Relaxed structures from a DFT study of Ru at the Σ27 (115)[1-10] symmetric tilt grain boundary in fcc Cu

They can include metastable forms and reference structures, such as a clean host or a free molecule. Learned potentials proposed many of the starting structures, and made any amorphous part.

A periodic cell (Cu215Ru), relaxed in r2SCAN with the first 30 atoms held:
216
Lattice="7.5851 0 0 0 13.1378 0 0 0 24.9664" pbc="T T T"
Cu 0 7.559 0.283
Cu 2.528 7.559 0.283
Cu 5.057 7.559 0.283
Cu 1.264 2.945 0.716
Cu 3.793 2.945 0.716
Cu 6.321 2.945 0.716
Cu 1.264 5.498 1.005
Cu 3.793 5.498 1.005
Cu 6.321 5.498 1.005
Cu 0 10.713 0.956
Cu 2.528 10.713 0.956
Cu 5.057 10.713 0.956
Cu 1.264 12.79 1.396
Cu 3.793 12.79 1.396
Cu 6.321 12.79 1.396
Cu 1.264 6.221 23.57
Cu 3.793 6.221 23.57
Cu 6.321 6.221 23.57
Cu 0 4.144 24.01
Cu 2.528 4.144 24.01
Cu 5.057 4.144 24.01
Cu 1.264 12.067 23.961
Cu 3.793 12.067 23.961
Cu 6.321 12.067 23.961
Cu 1.264 9.514 24.25
Cu 3.793 9.514 24.25
Cu 6.321 9.514 24.25
Cu 0 0.99 24.683
Cu 2.528 0.99 24.683
Cu 5.057 0.99 24.683
Cu 1.26 8.72 2.032
Cu 3.789 8.717 2.036
Cu 6.319 8.72 2.033
Cu 0.003 1.592 2.288
Cu 2.53 1.593 2.287
Cu 5.061 1.593 2.287
Cu 2.525 4.091 2.633
Cu 5.055 4.091 2.633
Cu 7.583 4.091 2.635
Cu 2.52 6.681 3.004
Cu 5.051 6.68 3.005
Cu 7.578 6.68 3.006
Cu 1.261 10.974 3.088
Cu 3.789 10.971 3.09
Cu 6.318 10.974 3.089
Cu 1.265 0.133 3.816
Cu 3.793 0.131 3.81
Cu 6.321 0.133 3.816
Cu 1.262 2.546 4.235
Cu 3.79 2.546 4.231
Cu 6.318 2.545 4.236
Cu 2.518 9.144 4.171
Cu 5.051 9.144 4.171
Cu 7.578 9.141 4.172
Cu 1.256 4.981 4.604
Cu 3.784 4.985 4.596
Cu 6.312 4.982 4.604
Cu 1.25 7.34 5.237
Cu 3.778 7.343 5.235
Cu 6.306 7.34 5.237
Cu 2.525 11.632 5.164
Cu 5.05 11.632 5.164
Cu 7.58 11.628 5.161
Cu 2.528 0.911 5.806
Cu 5.048 0.91 5.807
Cu 7.58 0.91 5.806
Cu 2.522 3.302 6.234
Cu 5.044 3.301 6.235
Cu 7.576 3.3 6.237
Cu 1.253 9.862 6.239
Cu 3.781 9.86 6.238
Cu 6.308 9.863 6.239
Cu 2.513 5.685 6.668
Cu 5.037 5.684 6.669
Cu 7.568 5.684 6.669
Cu 1.255 12.388 7.238
Cu 3.783 12.39 7.243
Cu 6.312 12.387 7.238
Cu 2.51 8.095 7.319
Cu 5.038 8.095 7.319
Cu 7.566 8.097 7.317
Cu 1.267 1.614 7.855
Cu 3.783 1.612 7.877
Cu 6.3 1.612 7.855
Cu 1.256 4.062 8.239
Cu 6.293 4.06 8.24
Cu 3.774 4.045 8.253
Cu 2.511 10.585 8.304
Cu 5.043 10.585 8.305
Cu 7.57 10.584 8.307
Cu 1.242 6.461 8.671
Cu 3.769 6.454 8.672
Cu 6.297 6.46 8.672
Cu 1.245 8.755 9.393
Cu 3.772 8.758 9.393
Cu 6.3 8.754 9.393
Cu 2.516 13.05 9.468
Cu 5.046 13.049 9.466
Cu 7.575 13.035 9.462
Cu 2.529 2.495 9.861
Cu 5.023 2.493 9.861
Ru 7.569 2.508 9.865
Cu 2.504 4.998 10.209
Cu 5.031 4.997 10.207
Cu 7.56 5.024 10.216
Cu 1.248 11.01 10.441
Cu 3.776 11.027 10.434
Cu 6.303 11.01 10.442
Cu 3.774 6.945 11.092
Cu 1.249 6.957 11.094
Cu 6.299 6.957 11.095
Cu 6.294 1.049 11.496
Cu 1.264 1.051 11.497
Cu 3.779 1.06 11.481
Cu 2.511 9.036 11.525
Cu 5.032 9.037 11.525
Cu 7.565 9.035 11.527
Cu 3.766 3.638 11.785
Cu 1.244 3.656 11.803
Cu 6.29 3.654 11.801
Cu 2.516 12.131 12.22
Cu 5.037 12.132 12.219
Cu 7.569 12.142 12.215
Cu 2.512 5.608 12.776
Cu 5.034 5.609 12.776
Cu 7.565 5.61 12.772
Cu 1.242 10.196 13.221
Cu 3.771 10.188 13.231
Cu 6.299 10.197 13.221
Cu 2.504 2.418 13.444
Cu 5.033 2.418 13.443
Cu 7.56 2.411 13.44
Cu 1.248 7.659 13.495
Cu 3.776 7.66 13.5
Cu 6.303 7.66 13.495
Cu 1.249 0.339 13.894
Cu 3.773 0.348 13.883
Cu 6.299 0.34 13.894
Cu 1.246 4.422 14.51
Cu 3.774 4.416 14.508
Cu 6.3 4.423 14.511
Cu 2.506 11.549 14.793
Cu 5.03 11.549 14.792
Cu 7.561 11.55 14.792
Cu 2.509 9.055 15.139
Cu 5.044 9.055 15.138
Cu 7.569 9.056 15.133
Cu 2.518 6.465 15.492
Cu 5.041 6.465 15.491
Cu 7.573 6.467 15.487
Cu 1.241 2.169 15.574
Cu 3.77 2.168 15.578
Cu 6.299 2.168 15.574
Cu 1.237 13.014 16.315
Cu 3.766 13.015 16.31
Cu 6.295 13.014 16.315
Cu 7.569 4.005 16.65
Cu 2.514 4.005 16.652
Cu 5.039 4.005 16.653
Cu 1.247 10.604 16.735
Cu 3.776 10.602 16.737
Cu 6.304 10.604 16.735
Cu 1.252 8.165 17.096
Cu 3.783 8.169 17.099
Cu 6.312 8.166 17.097
Cu 2.508 1.518 17.655
Cu 5.037 1.518 17.655
Cu 7.565 1.519 17.656
Cu 1.256 5.807 17.72
Cu 3.785 5.809 17.725
Cu 6.314 5.808 17.719
Cu 2.511 12.241 18.308
Cu 5.037 12.241 18.308
Cu 7.567 12.243 18.311
Cu 1.252 3.291 18.721
Cu 3.781 3.29 18.725
Cu 6.31 3.291 18.721
Cu 2.518 9.856 18.736
Cu 5.048 9.856 18.736
Cu 7.576 9.854 18.733
Cu 2.524 7.47 19.155
Cu 5.055 7.47 19.156
Cu 7.582 7.467 19.158
Cu 1.25 0.765 19.736
Cu 3.778 0.765 19.735
Cu 6.306 0.765 19.737
Cu 2.525 5.057 19.802
Cu 5.055 5.056 19.802
Cu 7.582 5.056 19.802
Cu 1.255 11.543 20.37
Cu 3.783 11.543 20.371
Cu 6.311 11.543 20.37
Cu 1.26 9.106 20.735
Cu 3.79 9.106 20.734
Cu 6.32 9.106 20.736
Cu 2.521 2.574 20.791
Cu 5.05 2.574 20.791
Cu 7.578 2.573 20.79
Cu 1.269 6.696 21.152
Cu 3.797 6.697 21.15
Cu 6.325 6.696 21.152
Cu 1.262 4.402 21.879
Cu 3.791 4.403 21.88
Cu 6.32 4.402 21.879
Cu 2.522 0.107 21.965
Cu 5.05 0.106 21.964
Cu 7.578 0.106 21.965
Cu 2.525 10.653 22.335
Cu 5.054 10.653 22.335
Cu 7.582 10.655 22.335
Cu 0.004 8.158 22.681
Cu 2.532 8.158 22.679
Cu 5.06 8.158 22.68
Cu 1.261 2.147 22.93
Cu 3.791 2.146 22.929
Cu 6.319 2.147 22.929

A periodic cell (Cu215Ru), relaxed in r2SCAN with the first 30 atoms held:
216
Lattice="7.5851 0 0 0 13.1378 0 0 0 24.9664" pbc="T T T"
Cu 0 7.559 0.283
Cu 2.528 7.559 0.283
Cu 5.057 7.559 0.283
Cu 1.264 2.945 0.716
Cu 3.793 2.945 0.716
Cu 6.321 2.945 0.716
Cu 1.264 5.498 1.005
Cu 3.793 5.498 1.005
Cu 6.321 5.498 1.005
Cu 0 10.713 0.956
Cu 2.528 10.713 0.956
Cu 5.057 10.713 0.956
Cu 1.264 12.79 1.396
Cu 3.793 12.79 1.396
Cu 6.321 12.79 1.396
Cu 1.264 6.221 23.57
Cu 3.793 6.221 23.57
Cu 6.321 6.221 23.57
Cu 0 4.144 24.01
Cu 2.528 4.144 24.01
Cu 5.057 4.144 24.01
Cu 1.264 12.067 23.961
Cu 3.793 12.067 23.961
Cu 6.321 12.067 23.961
Cu 1.264 9.514 24.25
Cu 3.793 9.514 24.25
Cu 6.321 9.514 24.25
Cu 0 0.99 24.683
Cu 2.528 0.99 24.683
Cu 5.057 0.99 24.683
Cu 1.26 8.722 2.023
Cu 3.79 8.724 2.022
Cu 6.319 8.722 2.023
Cu 0.004 1.59 2.289
Cu 2.531 1.591 2.289
Cu 5.061 1.591 2.289
Cu 2.526 4.088 2.633
Cu 5.055 4.088 2.634
Cu 7.583 4.085 2.632
Cu 2.522 6.678 2.995
Cu 5.05 6.679 2.994
Cu 7.578 6.68 2.999
Cu 1.264 10.977 3.093
Cu 3.792 10.976 3.092
Cu 6.319 10.977 3.093
Cu 1.267 0.134 3.821
Cu 3.796 0.133 3.819
Cu 6.324 0.133 3.821
Cu 2.521 9.132 4.149
Cu 5.053 9.131 4.149
Cu 1.262 2.543 4.239
Cu 3.791 2.545 4.236
Cu 6.319 2.543 4.239
Cu 7.579 9.135 4.152
Cu 1.256 4.978 4.599
Cu 3.785 4.978 4.6
Cu 6.314 4.978 4.598
Cu 1.252 7.335 5.228
Cu 3.78 7.331 5.224
Cu 6.308 7.334 5.228
Cu 2.527 11.636 5.173
Cu 5.054 11.635 5.173
Cu 7.583 11.634 5.173
Cu 2.526 0.913 5.817
Cu 5.053 0.913 5.816
Cu 7.582 0.911 5.817
Cu 2.519 3.296 6.244
Cu 5.047 3.296 6.244
Cu 7.575 3.298 6.243
Cu 1.255 9.845 6.208
Cu 3.784 9.839 6.194
Cu 6.312 9.846 6.209
Cu 2.51 5.678 6.666
Cu 5.043 5.678 6.666
Cu 7.57 5.677 6.669
Cu 2.515 8.087 7.305
Cu 5.038 8.088 7.306
Cu 7.569 8.084 7.305
Cu 1.258 12.395 7.253
Cu 3.787 12.395 7.252
Cu 6.316 12.395 7.255
Cu 1.249 1.618 7.88
Cu 3.781 1.619 7.883
Cu 6.312 1.619 7.881
Cu 3.774 4.055 8.249
Cu 1.245 4.047 8.255
Cu 6.303 4.048 8.255
Cu 2.525 10.558 8.252
Cu 5.037 10.558 8.253
Cu 7.574 10.559 8.26
Cu 1.242 6.455 8.668
Cu 3.77 6.46 8.665
Cu 6.298 6.456 8.668
Cu 1.251 8.746 9.378
Cu 6.302 8.748 9.377
Cu 3.775 8.755 9.388
Cu 2.522 13.073 9.466
Cu 5.043 13.072 9.466
Cu 7.577 13.068 9.501
Cu 2.513 2.512 9.853
Cu 5.036 2.514 9.851
Cu 7.567 2.502 9.859
Cu 2.505 5.013 10.204
Cu 5.032 5.013 10.204
Cu 7.56 5.007 10.204
Cu 1.278 11.02 10.354
Cu 3.78 11.024 10.395
Cu 6.284 11.019 10.354
Cu 1.239 6.962 11.096
Cu 3.774 6.96 11.092
Cu 6.309 6.963 11.096
Cu 1.257 1.102 11.489
Cu 3.778 1.082 11.476
Cu 6.298 1.103 11.487
Cu 2.508 9.047 11.514
Cu 5.041 9.047 11.513
Cu 7.569 9.08 11.503
Cu 3.769 3.635 11.765
Cu 1.243 3.652 11.771
Cu 6.295 3.652 11.771
Cu 2.526 12.136 12.188
Cu 5.03 12.137 12.186
Ru 7.571 12.106 12.186
Cu 2.517 5.601 12.762
Cu 5.037 5.603 12.762
Cu 7.569 5.597 12.764
Cu 3.772 10.195 13.22
Cu 1.257 10.154 13.255
Cu 6.288 10.156 13.25
Cu 2.507 2.457 13.446
Cu 5.033 2.457 13.447
Cu 7.562 2.461 13.453
Cu 1.256 7.637 13.507
Cu 6.31 7.638 13.505
Cu 3.783 7.668 13.489
Cu 1.256 0.381 13.887
Cu 3.772 0.363 13.865
Cu 6.288 0.381 13.886
Cu 1.25 4.447 14.522
Cu 6.304 4.447 14.523
Cu 3.777 4.452 14.524
Cu 2.506 11.565 14.775
Cu 5.032 11.564 14.774
Cu 7.56 11.564 14.771
Cu 2.523 9.053 15.144
Cu 5.04 9.054 15.142
Cu 7.574 9.052 15.144
Cu 2.522 6.478 15.504
Cu 5.046 6.478 15.503
Cu 7.577 6.475 15.505
Cu 1.246 2.19 15.584
Cu 3.772 2.18 15.566
Cu 6.297 2.189 15.584
Cu 1.237 13.025 16.302
Cu 3.767 13.025 16.294
Cu 6.297 13.025 16.302
Cu 2.519 4.016 16.662
Cu 5.038 4.016 16.662
Cu 7.572 4.016 16.661
Cu 1.248 10.614 16.727
Cu 3.778 10.616 16.72
Cu 6.309 10.614 16.727
Cu 1.259 8.179 17.105
Cu 3.788 8.177 17.109
Cu 6.315 8.178 17.105
Cu 2.511 1.523 17.651
Cu 5.036 1.523 17.651
Cu 7.567 1.525 17.656
Cu 1.261 5.816 17.728
Cu 3.788 5.822 17.733
Cu 6.314 5.816 17.728
Cu 2.512 12.248 18.297
Cu 5.039 12.248 18.297
Cu 7.568 12.249 18.298
Cu 1.255 3.293 18.727
Cu 3.782 3.292 18.725
Cu 6.31 3.293 18.727
Cu 2.523 9.862 18.73
Cu 5.049 9.863 18.731
Cu 7.578 9.864 18.734
Cu 0.001 7.476 19.158
Cu 2.527 7.477 19.164
Cu 5.059 7.477 19.164
Cu 1.251 0.768 19.734
Cu 3.778 0.767 19.731
Cu 6.306 0.768 19.733
Cu 2.528 5.059 19.805
Cu 5.054 5.059 19.805
Cu 7.584 5.061 19.803
Cu 1.256 11.547 20.362
Cu 3.784 11.547 20.363
Cu 6.312 11.546 20.363
Cu 1.264 9.111 20.734
Cu 3.792 9.111 20.735
Cu 6.321 9.111 20.734
Cu 2.523 2.574 20.794
Cu 5.049 2.573 20.794
Cu 7.578 2.574 20.793
Cu 1.27 6.698 21.152
Cu 3.8 6.7 21.155
Cu 6.329 6.698 21.153
Cu 1.263 4.403 21.879
Cu 3.792 4.404 21.88
Cu 6.32 4.403 21.878
Cu 2.522 0.107 21.964
Cu 5.049 0.107 21.964
Cu 7.578 0.107 21.963
Cu 2.525 10.657 22.331
Cu 5.055 10.657 22.331
Cu 7.583 10.657 22.332
Cu 0.005 8.16 22.677
Cu 2.533 8.16 22.681
Cu 5.062 8.16 22.681
Cu 1.262 2.147 22.93
Cu 3.79 2.149 22.933
Cu 6.318 2.147 22.93

A periodic cell (Cu215Ru), relaxed in r2SCAN with the first 30 atoms held:
216
Lattice="7.5851 0 0 0 13.1378 0 0 0 24.9664" pbc="T T T"
Cu 0 7.559 0.283
Cu 2.528 7.559 0.283
Cu 5.057 7.559 0.283
Cu 1.264 2.945 0.716
Cu 3.793 2.945 0.716
Cu 6.321 2.945 0.716
Cu 1.264 5.498 1.005
Cu 3.793 5.498 1.005
Cu 6.321 5.498 1.005
Cu 0 10.713 0.956
Cu 2.528 10.713 0.956
Cu 5.057 10.713 0.956
Cu 1.264 12.79 1.396
Cu 3.793 12.79 1.396
Cu 6.321 12.79 1.396
Cu 1.264 6.221 23.57
Cu 3.793 6.221 23.57
Cu 6.321 6.221 23.57
Cu 0 4.144 24.01
Cu 2.528 4.144 24.01
Cu 5.057 4.144 24.01
Cu 1.264 12.067 23.961
Cu 3.793 12.067 23.961
Cu 6.321 12.067 23.961
Cu 1.264 9.514 24.25
Cu 3.793 9.514 24.25
Cu 6.321 9.514 24.25
Cu 0 0.99 24.683
Cu 2.528 0.99 24.683
Cu 5.057 0.99 24.683
Cu 1.261 8.723 2.03
Cu 3.79 8.724 2.029
Cu 6.318 8.722 2.029
Cu 0.002 1.595 2.288
Cu 2.531 1.591 2.286
Cu 5.059 1.59 2.285
Cu 2.525 4.092 2.633
Cu 5.056 4.091 2.633
Cu 7.583 4.092 2.634
Cu 2.522 6.683 2.998
Cu 5.052 6.683 2.999
Cu 7.579 6.683 2.999
Cu 1.262 10.977 3.089
Cu 3.789 10.979 3.09
Cu 6.318 10.977 3.089
Cu 1.263 0.138 3.815
Cu 3.792 0.136 3.819
Cu 6.321 0.137 3.817
Cu 1.264 2.55 4.233
Cu 3.79 2.546 4.226
Cu 6.317 2.549 4.234
Cu 2.521 9.144 4.163
Cu 5.05 9.144 4.163
Cu 7.578 9.143 4.162
Cu 1.257 4.986 4.604
Cu 3.786 4.981 4.596
Cu 6.316 4.985 4.604
Cu 1.25 7.342 5.232
Cu 3.78 7.34 5.221
Cu 6.309 7.342 5.233
Cu 2.519 11.64 5.165
Cu 5.055 11.639 5.164
Cu 7.58 11.634 5.163
Cu 2.524 0.92 5.813
Cu 5.049 0.92 5.812
Cu 7.579 0.916 5.808
Cu 2.525 3.304 6.236
Cu 5.043 3.302 6.236
Cu 7.576 3.303 6.232
Cu 1.251 9.86 6.226
Cu 3.78 9.869 6.217
Cu 6.31 9.861 6.226
Cu 2.517 5.689 6.663
Cu 5.037 5.688 6.662
Cu 7.571 5.689 6.678
Cu 1.253 12.401 7.238
Cu 3.783 12.402 7.24
Cu 6.312 12.4 7.237
Cu 2.516 8.103 7.303
Cu 5.033 8.104 7.303
Cu 7.566 8.096 7.315
Cu 1.254 1.621 7.873
Cu 3.779 1.629 7.884
Cu 6.306 1.62 7.873
Cu 1.258 4.048 8.235
Cu 6.297 4.046 8.235
Cu 3.778 4.058 8.255
Cu 2.512 10.591 8.281
Cu 5.042 10.591 8.282
Cu 7.569 10.589 8.284
Cu 1.267 6.477 8.663
Cu 3.771 6.466 8.671
Cu 6.273 6.475 8.662
Cu 1.247 8.774 9.38
Cu 3.772 8.773 9.379
Cu 6.299 8.773 9.38
Cu 2.511 13.073 9.456
Cu 5.047 13.074 9.457
Cu 7.572 13.057 9.454
Cu 2.51 2.509 9.866
Cu 5.044 2.509 9.865
Cu 7.57 2.465 9.855
Cu 2.522 5.008 10.222
Cu 5.015 5.008 10.223
Ru 7.56 4.993 10.23
Cu 1.25 11.037 10.411
Cu 6.304 11.038 10.411
Cu 3.777 11.051 10.405
Cu 1.258 6.996 11.1
Cu 3.776 6.977 11.092
Cu 6.294 6.998 11.099
Cu 1.25 1.043 11.477
Cu 6.304 1.044 11.478
Cu 3.777 1.056 11.476
Cu 2.514 9.076 11.511
Cu 5.032 9.078 11.51
Cu 7.565 9.075 11.509
Cu 1.255 3.596 11.825
Cu 3.771 3.625 11.794
Cu 6.286 3.594 11.826
Cu 2.515 12.12 12.21
Cu 5.039 12.121 12.209
Cu 7.57 12.12 12.21
Cu 2.512 5.603 12.76
Cu 5.041 5.603 12.76
Cu 7.568 5.615 12.776
Cu 1.243 10.184 13.235
Cu 3.771 10.191 13.241
Cu 6.299 10.186 13.234
Cu 2.517 2.391 13.458
Cu 5.025 2.389 13.459
Cu 7.564 2.389 13.461
Cu 1.252 7.66 13.498
Cu 3.78 7.655 13.489
Cu 6.306 7.663 13.497
Cu 1.249 0.328 13.882
Cu 3.775 0.322 13.889
Cu 6.302 0.328 13.883
Cu 1.248 4.409 14.503
Cu 3.776 4.412 14.5
Cu 6.305 4.409 14.503
Cu 2.501 11.543 14.799
Cu 5.037 11.543 14.798
Cu 7.561 11.545 14.795
Cu 2.515 9.046 15.142
Cu 5.04 9.046 15.141
Cu 7.571 9.049 15.142
Cu 2.517 6.454 15.48
Cu 5.049 6.455 15.48
Cu 7.575 6.454 15.478
Cu 1.246 2.16 15.58
Cu 3.772 2.159 15.588
Cu 6.298 2.16 15.58
Cu 1.237 13.009 16.315
Cu 3.766 13.008 16.313
Cu 6.296 13.009 16.315
Cu 2.515 4.002 16.647
Cu 5.042 4.003 16.646
Cu 7.571 3.998 16.647
Cu 1.247 10.596 16.738
Cu 3.777 10.598 16.739
Cu 6.305 10.595 16.739
Cu 1.255 8.159 17.099
Cu 3.784 8.157 17.096
Cu 6.312 8.158 17.099
Cu 2.508 1.512 17.661
Cu 5.04 1.512 17.661
Cu 7.566 1.515 17.658
Cu 1.257 5.802 17.721
Cu 3.787 5.802 17.717
Cu 6.316 5.801 17.721
Cu 2.511 12.236 18.31
Cu 5.039 12.236 18.31
Cu 7.567 12.235 18.31
Cu 1.255 3.29 18.718
Cu 3.783 3.288 18.719
Cu 6.309 3.29 18.718
Cu 2.52 9.849 18.736
Cu 5.047 9.849 18.737
Cu 7.576 9.851 18.739
Cu 2.527 7.464 19.157
Cu 5.055 7.463 19.158
Cu 7.583 7.465 19.157
Cu 1.249 0.761 19.739
Cu 3.779 0.761 19.736
Cu 6.309 0.761 19.738
Cu 2.528 5.053 19.802
Cu 5.054 5.053 19.803
Cu 7.583 5.053 19.802
Cu 1.256 11.539 20.371
Cu 3.784 11.54 20.371
Cu 6.311 11.54 20.371
Cu 1.263 9.103 20.736
Cu 3.79 9.104 20.738
Cu 6.318 9.104 20.737
Cu 2.522 2.571 20.79
Cu 5.051 2.571 20.79
Cu 7.579 2.575 20.788
Cu 1.27 6.694 21.151
Cu 3.798 6.693 21.153
Cu 6.327 6.694 21.151
Cu 1.264 4.401 21.879
Cu 3.792 4.4 21.88
Cu 6.32 4.401 21.879
Cu 2.522 0.104 21.965
Cu 5.05 0.104 21.964
Cu 7.578 0.105 21.967
Cu 2.526 10.652 22.337
Cu 5.055 10.653 22.336
Cu 7.582 10.653 22.334
Cu 0.004 8.157 22.68
Cu 2.532 8.156 22.681
Cu 5.061 8.157 22.681
Cu 1.261 2.146 22.929
Cu 3.791 2.147 22.931
Cu 6.319 2.147 22.929

A slab (Cu215Ru), relaxed in r2SCAN with the first 30 atoms held:
216
Lattice="7.5851 0 0 0 13.1378 0 0 0 37.52" pbc="T T F"
Cu 1.266 6.223 17.369
Cu 3.794 6.223 17.369
Cu 6.323 6.223 17.369
Cu 1.266 12.188 17.697
Cu 3.794 12.188 17.697
Cu 6.323 12.188 17.697
Cu 0.002 4.132 17.846
Cu 2.53 4.132 17.846
Cu 5.058 4.132 17.846
Cu 1.266 9.626 17.923
Cu 3.794 9.626 17.923
Cu 6.323 9.626 17.923
Cu 0.002 1.092 18.563
Cu 2.53 1.092 18.563
Cu 5.058 1.092 18.563
Cu 0.002 7.661 18.952
Cu 2.53 7.661 18.952
Cu 5.058 7.661 18.952
Cu 1.266 3.057 19.593
Cu 3.794 3.057 19.593
Cu 6.323 3.057 19.593
Cu 0.002 10.701 19.669
Cu 2.53 10.701 19.669
Cu 5.058 10.701 19.669
Cu 1.266 5.619 19.819
Cu 3.794 5.619 19.819
Cu 6.323 5.619 19.819
Cu 1.266 12.792 20.146
Cu 3.794 12.792 20.146
Cu 6.323 12.792 20.146
Cu 2.512 5.334 6.495
Cu 5.041 5.334 6.495
Cu 7.569 5.334 6.495
Cu 1.251 9.743 7.047
Cu 3.78 9.742 7.047
Cu 6.308 9.743 7.047
Cu 2.514 2.805 7.161
Cu 5.043 2.805 7.161
Cu 7.571 2.805 7.161
Cu 1.255 0.557 7.467
Cu 3.784 0.557 7.466
Cu 6.312 0.558 7.467
Cu 1.25 7.217 7.538
Cu 3.778 7.218 7.538
Cu 6.306 7.217 7.538
Cu 2.514 11.55 8.202
Cu 5.043 11.55 8.202
Cu 7.571 11.55 8.202
Cu 1.249 4.642 8.419
Cu 3.777 4.642 8.419
Cu 6.306 4.642 8.419
Cu 2.516 8.921 8.935
Cu 5.045 8.921 8.935
Cu 7.573 8.921 8.934
Cu 1.249 2.26 9.216
Cu 3.777 2.26 9.216
Cu 6.305 2.26 9.216
Cu 2.516 6.473 9.625
Cu 5.044 6.473 9.625
Cu 7.572 6.473 9.625
Cu 1.25 13.012 9.819
Cu 3.778 13.012 9.818
Cu 6.307 13.012 9.819
Cu 1.256 10.632 10.334
Cu 3.784 10.632 10.333
Cu 6.313 10.632 10.334
Cu 2.515 3.999 10.491
Cu 5.044 3.999 10.491
Cu 7.572 3.999 10.491
Cu 1.256 8.223 10.974
Cu 3.784 8.223 10.974
Cu 6.313 8.223 10.974
Cu 2.517 1.516 11.255
Cu 5.045 1.516 11.255
Cu 7.574 1.516 11.254
Cu 1.258 5.773 11.681
Cu 3.786 5.774 11.681
Cu 6.314 5.774 11.681
Cu 2.521 12.273 11.888
Cu 5.049 12.273 11.888
Cu 7.578 12.273 11.889
Cu 2.526 9.913 12.443
Cu 5.054 9.913 12.443
Cu 7.583 9.913 12.442
Cu 1.259 3.221 12.522
Cu 3.787 3.222 12.522
Cu 6.316 3.221 12.522
Cu 2.527 7.495 12.996
Cu 5.056 7.495 12.996
Cu 7.584 7.494 12.996
Cu 1.256 0.788 13.369
Cu 3.785 0.788 13.369
Cu 6.314 0.788 13.369
Cu 0 4.984 13.67
Cu 2.529 4.984 13.671
Cu 5.056 4.984 13.671
Cu 1.263 11.582 14.011
Cu 3.791 11.582 14.013
Cu 6.319 11.582 14.012
Cu 1.267 9.147 14.481
Cu 3.795 9.147 14.482
Cu 6.324 9.147 14.481
Cu 2.526 2.526 14.598
Cu 5.054 2.526 14.599
Cu 7.583 2.526 14.6
Cu 1.269 6.677 14.954
Cu 3.798 6.677 14.953
Cu 6.326 6.677 14.954
Cu 2.523 0.129 15.626
Cu 5.053 0.129 15.627
Cu 7.581 0.129 15.627
Cu 1.264 4.363 15.723
Cu 3.793 4.363 15.725
Cu 6.321 4.363 15.724
Cu 0.001 10.745 16.029
Cu 2.529 10.744 16.03
Cu 5.058 10.744 16.03
Cu 0.006 8.187 16.425
Cu 2.534 8.186 16.424
Cu 5.063 8.186 16.424
Cu 1.263 2.1 16.737
Cu 3.791 2.098 16.735
Cu 6.319 2.101 16.737
Cu 1.263 8.668 20.78
Cu 3.791 8.665 20.783
Cu 6.321 8.668 20.779
Cu 0.006 1.618 21.091
Cu 2.532 1.619 21.091
Cu 5.064 1.619 21.092
Cu 0.002 4.176 21.486
Cu 2.53 4.177 21.486
Cu 5.059 4.177 21.486
Cu 1.265 10.933 21.792
Cu 3.793 10.93 21.793
Cu 6.321 10.932 21.792
Cu 2.523 6.698 21.891
Cu 5.055 6.698 21.891
Cu 7.582 6.697 21.893
Cu 1.269 0.109 22.562
Cu 3.796 0.106 22.554
Cu 6.325 0.108 22.562
Cu 2.524 9.098 22.919
Cu 5.056 9.098 22.918
Cu 7.583 9.094 22.918
Cu 1.266 2.579 23.036
Cu 3.795 2.579 23.029
Cu 6.324 2.578 23.036
Cu 1.263 5.013 23.507
Cu 3.791 5.016 23.501
Cu 6.321 5.012 23.507
Cu 2.529 11.556 23.847
Cu 5.053 11.556 23.846
Cu 7.584 11.552 23.842
Cu 1.257 7.357 24.147
Cu 3.785 7.362 24.146
Cu 6.312 7.357 24.148
Cu 2.531 0.924 24.515
Cu 5.051 0.924 24.514
Cu 7.583 0.925 24.517
Cu 1.258 9.793 24.995
Cu 3.786 9.791 24.998
Cu 6.314 9.792 24.994
Cu 2.529 3.345 25.068
Cu 5.052 3.346 25.068
Cu 7.583 3.344 25.075
Cu 2.524 5.707 25.627
Cu 5.048 5.708 25.626
Cu 7.578 5.706 25.629
Cu 1.257 12.342 25.835
Cu 3.786 12.345 25.841
Cu 6.314 12.341 25.835
Cu 2.516 8.087 26.264
Cu 5.047 8.088 26.264
Cu 7.574 8.086 26.259
Cu 6.306 1.649 26.532
Cu 1.265 1.652 26.532
Cu 3.786 1.652 26.545
Cu 2.513 10.575 27.03
Cu 5.048 10.574 27.029
Cu 7.573 10.57 27.031
Cu 1.273 4.075 27.175
Cu 3.787 4.06 27.185
Cu 6.302 4.073 27.174
Cu 1.253 6.446 27.704
Cu 3.781 6.444 27.696
Cu 6.309 6.444 27.702
Cu 2.518 13.042 27.899
Cu 5.047 13.041 27.899
Cu 7.575 13.035 27.892
Cu 1.249 8.829 28.301
Cu 3.779 8.834 28.301
Cu 6.308 8.829 28.3
Cu 2.531 2.347 28.597
Cu 5.03 2.351 28.597
Ru 7.575 2.379 28.643
Cu 1.251 11.206 29.108
Cu 3.779 11.213 29.103
Cu 6.309 11.205 29.108
Cu 2.524 4.987 29.326
Cu 5.033 4.983 29.323
Cu 7.573 4.969 29.311
Cu 1.256 0.617 30.003
Cu 3.78 0.635 29.987
Cu 6.306 0.618 30.003
Cu 6.312 7.127 30.049
Cu 1.25 7.128 30.05
Cu 3.781 7.123 30.05
Cu 2.518 9.363 30.357
Cu 5.042 9.366 30.358
Cu 7.573 9.365 30.361
Cu 3.779 3.18 30.49
Cu 1.286 3.204 30.553
Cu 6.274 3.206 30.551
Cu 2.519 11.879 31.039
Cu 5.039 11.883 31.038
Cu 7.571 11.875 31.045
